Relaxed structures from a DFT study of interstitial N in a stack of amorphous HfO2 between Pt(111) electrodes

They can include metastable forms and reference structures, such as a clean host or a free molecule. Learned potentials proposed many of the starting structures, and made any amorphous part.

A periodic cell (Hf46NO92Pt75), relaxed in r2SCAN:
214
Lattice="10.0476 0 0 0.3865 10.0402 0 -0.5314 -0.224 28.2501" pbc="T T T"
Pt 5.334 3.788 0.039
Pt 4.518 1.188 0.087
Pt 3.522 5.85 0.1
Pt 6.204 6.42 0.051
Pt 6.172 0.846 2.233
Pt 8.881 1.487 2.188
Pt 6.958 3.52 2.215
Pt 9.682 4.142 2.153
Pt 7.743 6.148 2.23
Pt 0.4 6.782 2.248
Pt 5.784 8.148 2.201
Pt 8.473 8.85 2.227
Pt 3.408 0.078 2.29
Pt 1.494 2.096 2.261
Pt 4.191 2.803 2.335
Pt 2.297 4.777 2.305
Pt 3.065 7.484 2.287
Pt 1.128 9.459 2.273
Pt 5.004 5.473 2.368
Pt 5.382 9.71 4.445
Pt 7.71 0.356 4.463
Pt 0.33 1.065 4.511
Pt 3.03 1.719 4.519
Pt 5.781 2.373 4.48
Pt 8.485 3.051 4.457
Pt 1.096 3.761 4.516
Pt 6.56 5.044 4.521
Pt 9.247 5.706 4.518
Pt 7.302 7.694 4.472
Pt 9.997 8.391 4.506
Pt 3.804 4.417 4.577
Pt 1.868 6.422 4.597
Pt 4.587 7.074 4.56
Pt 2.625 9.073 4.557
Pt 4.602 1.247 6.668
Pt 7.328 1.948 6.721
Pt 5.385 3.914 6.734
Pt 8.835 7.326 6.719
Pt 6.916 9.315 6.687
Pt 9.239 -0.001 6.766
Pt 1.872 0.641 6.772
Pt 9.987 2.671 6.812
Pt 2.637 3.309 6.758
Pt 8.066 4.628 6.794
Pt 6.124 6.607 6.786
Pt 4.197 8.649 6.766
Pt 0.7 5.324 6.883
Pt 3.427 5.983 6.861
Pt 1.484 8.016 6.879
Pt 3.47 0.204 9.033
Pt 6.102 0.878 9.002
Pt 4.19 2.772 8.956
Pt 5.721 8.224 9.046
Pt 8.393 9.064 9.027
Pt 1.501 2.238 9.069
Pt 6.926 3.45 9.111
Pt 2.224 4.901 9.068
Pt 5.005 5.416 9.077
Pt 7.601 6.174 9.101
Pt 0.255 6.952 9.147
Pt 3.029 7.599 9.133
Pt 1.14 9.685 9.123
Pt 8.833 1.574 9.203
Pt 9.57 4.197 9.229
N 8.643 7.482 10.104
O 2.513 4.761 11.05
O 5.164 4.789 11.178
O 3.134 7.67 11.22
O 1.119 9.889 11.173
O 9.268 4.318 11.294
Hf 3.825 3.126 11.566
Hf 4.908 6.814 11.623
Hf 9.033 0.841 11.864
Hf 7.161 4.11 11.854
O 3.713 1.018 12.018
O 7.233 -0.008 12.121
O 9.908 6.768 12.15
O 5.896 8.441 12.119
Hf 1.372 8.119 12.225
Hf 0.905 4.966 12.309
Hf 8.031 7.943 12.296
O 7.016 6.112 12.357
O 8.056 2.443 12.575
O 5.504 2.876 12.717
O 2.325 3.196 12.895
Hf 5.341 0.253 13.139
O 9.679 9.101 13.104
O 0.216 1.665 13.27
O 2.042 6.442 13.371
Hf 2.182 1.222 13.503
O 4.734 6.492 13.601
O 2.289 9.081 13.722
O 7.254 4.227 14.051
O 0.082 4.434 14.064
O 7.771 7.736 14.268
O 4.067 1.56 14.447
Hf 8.869 2.785 14.471
O 4.737 9.146 14.565
O 6.524 0.943 14.719
Hf 6.535 6.095 14.661
Hf 3.343 7.509 14.682
Hf 5.63 2.888 14.866
Hf 9.412 8.849 15.226
O 9.006 0.945 15.427
O 1.921 1.25 15.484
O 0.341 7.143 15.48
O 5.093 4.613 15.616
Hf 0.866 5.327 15.782
O 2.772 5.825 15.898
Hf 3.757 0.248 16.232
O 7.394 2.921 16.174
O -0.165 3.384 16.248
O 5.41 7.033 16.17
O 7.742 6.017 16.345
O 3.171 8.412 16.51
O 8.004 8.925 16.629
O 5.019 1.908 16.703
O 0.567 9.358 16.827
Hf 7.066 0.872 16.858
Hf 0.475 1.413 16.961
Hf 4.281 5.651 17.299
Hf 8.323 4.432 17.432
O 5.769 9.555 17.541
Hf 6.807 7.624 17.666
O 2.18 0.491 17.798
O 0.29 5.282 17.753
O 8.764 1.244 17.966
Hf 1.818 8.425 18.042
O 6.058 4.436 18.116
O 3.292 4.022 18.174
Hf 4.865 2.79 18.54
O 2.598 6.481 18.625
O 0.962 2.711 18.661
O 5.15 6.86 18.792
O 6.593 1.615 18.878
O 7.859 6.175 18.913
O 8.369 3.743 19.265
O 4.116 1.124 19.351
Hf 1.501 4.635 19.386
O 0.387 7.981 19.548
O 7.448 8.569 19.465
Hf 2.157 1.344 19.708
O 2.843 8.913 19.726
Hf 8.647 1.826 19.937
Hf 5.798 0.054 20.042
O 0.287 0.523 19.974
Hf 6.66 4.746 20.148
Hf 3.772 7.135 20.345
O 5.005 3.588 20.41
Hf 8.79 7.287 20.436
O 2.364 3.062 20.805
O 0.143 5.388 20.858
O 2.667 5.502 21.043
O 7.48 0.7 21.12
O 5.13 8.572 21.207
Hf 1.293 9.056 21.233
O 7.39 3.263 21.385
O 5.155 5.878 21.369
O -0.262 2.54 21.541
O 7.717 5.834 21.555
O 2.358 0.557 21.665
O 5.083 1.064 21.694
Hf 3.841 4.004 22.064
O 0.071 7.702 22.102
O 2.688 7.792 22.123
O 7.812 8.331 22.21
Hf 8.997 4.265 22.358
Hf 6.255 7.16 22.476
Hf 6.676 1.824 22.748
Hf 1.39 6.154 22.744
O 0.136 0.097 22.799
Hf 1.201 1.925 22.788
Hf 3.926 -0.149 22.874
O 0.991 4.096 23.076
O 5.532 3.569 23.263
O 3.04 2.609 23.374
O 3.073 5.269 23.744
O 9.419 5.786 23.671
Hf 9.2 8.864 23.731
O 5.207 8.3 23.813
O 8.098 3.169 23.917
O 7.826 0.612 23.962
O 5.19 0.921 24.078
O 6.35 6.042 24.114
O 2.535 0.05 24.355
O 0.917 7.567 24.58
O 0.724 2.308 24.787
Hf 2.319 3.803 24.954
Hf 6.165 4.285 25.093
O 8.075 7.773 25.137
Hf 8.902 1.739 25.341
O -0.333 -0.137 25.462
Hf 9.378 6.199 25.597
Hf 5.878 7.621 25.573
Hf 1.951 8.974 25.622
O 4.28 3.31 25.709
Hf 5.055 1.331 25.96
O 6.822 2.261 26.002
O 7.974 4.787 26.042
O 0.967 4.991 25.958
O 3.8 8.138 26.143
O 5.397 5.804 26.336
O 6.243 9.507 26.267
Pt 9.604 2.294 28.006
Pt 1.405 0.297 28.119
Pt 7.845 4.466 28.109
Pt 0.457 4.984 28.087
Pt 1.01 7.686 28.122
Pt 6.958 1.832 28.182
Pt 2.157 2.922 28.168
Pt 8.429 7.104 28.232
Pt 3.691 8.289 28.187
Pt 6.471 9.104 28.245
Pt 9.203 9.72 28.185

A periodic cell (Hf46NO92Pt75), relaxed in r2SCAN:
214
Lattice="10.0476 0 0 0.3865 10.0402 0 -0.5314 -0.224 28.2501" pbc="T T T"
Pt 9.021 7.295 0.001
Pt 4.565 1.171 0.114
Pt 5.378 3.773 0.087
Pt 3.555 5.833 0.137
Pt 6.247 6.403 0.061
Pt 9.765 4.122 2.15
Pt 6.239 0.806 2.25
Pt 8.954 1.456 2.212
Pt 7.036 3.474 2.229
Pt 7.807 6.111 2.239
Pt 5.848 8.117 2.208
Pt 8.54 8.819 2.237
Pt 3.475 0.05 2.325
Pt 1.564 2.073 2.293
Pt 0.467 6.763 2.295
Pt 3.128 7.461 2.336
Pt 1.19 9.438 2.31
Pt 4.256 2.765 2.381
Pt 2.363 4.752 2.352
Pt 5.062 5.436 2.386
Pt 7.819 0.311 4.487
Pt 5.879 2.298 4.511
Pt 8.589 3.002 4.47
Pt 6.653 4.976 4.498
Pt 9.34 5.663 4.541
Pt 7.403 7.647 4.478
Pt 5.463 9.658 4.465
Pt 0.426 1.027 4.552
Pt 3.116 1.675 4.565
Pt 1.194 3.732 4.575
Pt 3.892 4.371 4.62
Pt 4.681 7.026 4.579
Pt 10.076 8.342 4.569
Pt 2.69 9.016 4.605
Pt 1.95 6.384 4.672
Pt 4.746 1.162 6.712
Pt 5.536 3.844 6.721
Pt 7.053 9.224 6.693
Pt 1.99 0.578 6.812
Pt 7.44 1.824 6.775
Pt 2.773 3.258 6.827
Pt 8.205 4.523 6.766
Pt 6.262 6.523 6.752
Pt 8.971 7.257 6.802
Pt 4.317 8.575 6.791
Pt 9.756 9.95 6.838
Pt 0.064 2.59 6.858
Pt 3.541 5.927 6.899
Pt 0.815 5.244 6.983
Pt 1.574 7.955 7.002
Pt 3.625 0.145 9.025
Pt 4.423 2.684 8.967
Pt 5.198 5.307 9.037
Pt 7.842 6.072 9.02
Pt 5.877 7.991 9.031
Pt 1.716 2.187 9.123
Pt 7.1 3.34 9.107
Pt 6.317 0.698 9.202
Pt 2.43 4.84 9.171
Pt 3.171 7.56 9.158
Pt 8.767 8.824 9.165
Pt 9.01 1.477 9.253
Pt 9.723 4.081 9.287
Pt 0.452 6.795 9.274
Pt 1.32 9.648 9.279
N 7.093 9.028 10.114
O 5.298 4.744 11.087
O 2.813 5.012 11.186
O 3.232 7.803 11.225
O 9.3 4.277 11.322
O 0.935 0.126 11.371
O 0.098 6.768 11.385
Hf 3.864 3.134 11.522
Hf 4.863 6.728 11.64
Hf 7.204 4.142 11.837
Hf 9.012 0.862 11.901
O 3.727 1.034 11.984
Hf 1.409 8.199 12.039
Hf 7.836 8.084 12.148
Hf 0.998 4.943 12.221
O 7.012 6.181 12.231
O 7.165 0.094 12.346
O 5.762 8.43 12.263
O 8.007 2.456 12.59
O 5.463 2.952 12.745
O 2.188 3.151 12.663
O 9.633 8.964 12.922
Hf 5.253 0.259 13.187
O 0.136 1.68 13.325
O 1.846 6.535 13.306
Hf 2.102 1.18 13.389
O 4.631 6.426 13.6
O 2.214 9.09 13.692
O 7.233 4.313 14.025
O 0.077 4.495 13.992
O 7.714 7.774 14.168
O 3.959 1.611 14.406
Hf 8.824 2.847 14.461
Hf 3.238 7.544 14.648
O 4.628 9.161 14.598
Hf 6.496 6.162 14.655
O 6.385 0.953 14.793
Hf 5.562 2.921 14.861
Hf 9.337 8.87 15.148
O 8.907 0.961 15.385
O 1.835 1.222 15.416
O 0.258 7.177 15.462
O 5.034 4.634 15.626
Hf 0.786 5.362 15.751
O 2.697 5.839 15.842
O 7.331 2.951 16.148
Hf 3.645 0.298 16.203
O 9.832 3.415 16.211
O 5.375 7.062 16.157
O 7.703 6.044 16.318
O 3.092 8.406 16.492
O 7.941 8.927 16.569
O 4.91 1.931 16.694
Hf 6.994 0.875 16.841
O 0.492 9.371 16.779
Hf 0.408 1.416 16.912
Hf 4.21 5.691 17.268
Hf 8.255 4.454 17.424
O 5.737 9.575 17.582
O 0.226 5.299 17.733
Hf 6.756 7.654 17.666
O 2.105 0.503 17.764
O 8.707 1.261 17.937
Hf 1.734 8.441 18.02
O 6.017 4.456 18.109
O 3.241 4.065 18.163
Hf 4.807 2.82 18.524
O 0.918 2.72 18.623
O 2.526 6.504 18.598
O 5.085 6.885 18.764
O 6.537 1.648 18.864
O 7.802 6.19 18.907
O 4.051 1.151 19.329
O 8.334 3.759 19.253
Hf 1.446 4.644 19.358
O 0.325 7.992 19.54
O 7.405 8.584 19.463
Hf 2.095 1.352 19.685
O 2.78 8.929 19.698
Hf 8.59 1.834 19.916
Hf 5.734 0.07 20.008
O 0.227 0.53 19.96
Hf 6.615 4.752 20.143
Hf 3.717 7.15 20.32
O 4.957 3.598 20.398
Hf 8.736 7.296 20.438
O 2.306 3.065 20.785
O 0.099 5.399 20.854
O 2.625 5.504 21.014
O 7.425 0.703 21.097
O 5.077 8.586 21.194
Hf 1.242 9.065 21.223
O 5.113 5.896 21.339
O 7.346 3.264 21.37
O 9.731 2.539 21.531
O 2.311 0.559 21.65
O 7.672 5.836 21.554
O 5.033 1.078 21.678
Hf 3.794 4.001 22.045
O 0.026 7.706 22.101
O 2.637 7.791 22.098
O 7.767 8.332 22.216
Hf 8.953 4.266 22.348
Hf 6.201 7.169 22.467
Hf 6.634 1.821 22.731
Hf 1.349 6.151 22.718
O 0.095 0.098 22.795
Hf 1.154 1.928 22.771
Hf 3.885 -0.135 22.867
O 0.954 4.092 23.055
O 5.492 3.573 23.24
O 3.001 2.599 23.352
O 3.037 5.265 23.72
O 9.391 5.777 23.67
Hf 9.165 8.859 23.738
O 5.165 8.306 23.81
O 8.039 3.179 23.912
O 7.801 0.617 23.954
O 5.16 0.92 24.077
O 6.306 6.044 24.104
O 2.498 0.036 24.356
O 0.887 7.565 24.587
O 0.686 2.314 24.776
Hf 2.302 3.799 24.936
Hf 6.155 4.277 25.07
O 8.055 7.755 25.143
Hf 8.873 1.735 25.34
O -0.361 -0.139 25.47
Hf 9.366 6.183 25.598
Hf 5.845 7.619 25.571
Hf 1.927 8.966 25.633
O 4.262 3.299 25.679
Hf 5.044 1.332 25.966
O 6.813 2.246 26.015
O 7.972 4.76 26.042
O 0.974 4.992 25.966
O 3.783 8.131 26.156
O 5.418 5.792 26.348
O 6.235 9.499 26.271
Pt -0.402 2.263 28.019
Pt 1.448 0.276 28.142
Pt 7.879 4.438 28.113
Pt 0.485 4.953 28.103
Pt 6.99 1.801 28.197
Pt 2.202 2.902 28.205
Pt 1.068 7.662 28.165
Pt 3.738 8.271 28.209
Pt 6.522 9.073 28.242
Pt 9.247 9.693 28.207
